Computed properties of AuAl3As2Se2 (P-4m2)

AuAl3As2Se2 was built from CuAl3As2Se2 (P-4m2; itself a constructed crystal) by replacing Cu by Au.

How was it computed?
r2SCAN: meta-GGA DFT (our DFT code), gave the structure
HSE06: hybrid DFT (VASP), at the r2SCAN geometry
PBEsol: plane-wave DFT (our DFT code), relaxed for itself

Computing times, on virtual CPUs of a shared AMD EPYC server
Method | k-points | One run
r2SCAN (our DFT code) | 6×6×2 | 39 s on 1 CPU
PBEsol (our DFT code) | 6×6×2 | 25 s on 1 CPU
v2-sregTM (VASP) | 6×6×2 | not given
HSE06 (VASP) | 4×4×1 | not given
LC-ωPBE (VASP) | 4×4×1 | not given
One run is the wall time to compute the 8-atom cell from scratch, at fixed geometry with those k-points, plus any analysis of its bands, orbitals and charges, which differs between methods.

A machine-learned potential finds that this structure, once disturbed, distorts and gains at least 9 meV per atom.

Where are the atoms?
{"space_group": "P-4m2 (No. 115)", "abc_angstrom": [4.005, 4.005, 11.778], "angles": [90, 90, 90], "sites": [["Al", "1d", 0, 0, 0.5], ["Al", "2f", 0.5, 0.5, 0.2596], ["Au", "1a", 0, 0, 0], ["As", "2g", 0, 0.5, 0.3792], ["Se", "2g", 0.5, 0, 0.1424]]}

What does the calculation predict?
Property | Method and value
Band gap (eV) | r2SCAN gives 1.04, HSE06 gives 1.51, PBEsol gives 0.45
Formation energy (eV/atom) | r2SCAN gives −0.581, PBEsol gives −0.418
Volume per atom (Å³) | r2SCAN gives 23.61, PBEsol gives 23.40
Harmonic-mean electron mass (m_e) | r2SCAN gives 0.128, PBEsol gives 0.076
Harmonic-mean hole mass (m_e) | r2SCAN gives 0.36, PBEsol gives 0.20

In r2SCAN the gap is direct; the valence edge is mainly Se p and Au d. LC-ωPBE typically makes a semiconductor's gap 4.5 eV too wide. The hybrid LC-ωPBE in the program VASP disagrees on the band gap, giving 6.31 eV. mBJ in the program VASP has no result, as it failed a test of convergence.

What is known of its stability?
At 0 K, r2SCAN finds it unstable, with imaginary vibration at the zone centre (down to 31i cm⁻¹).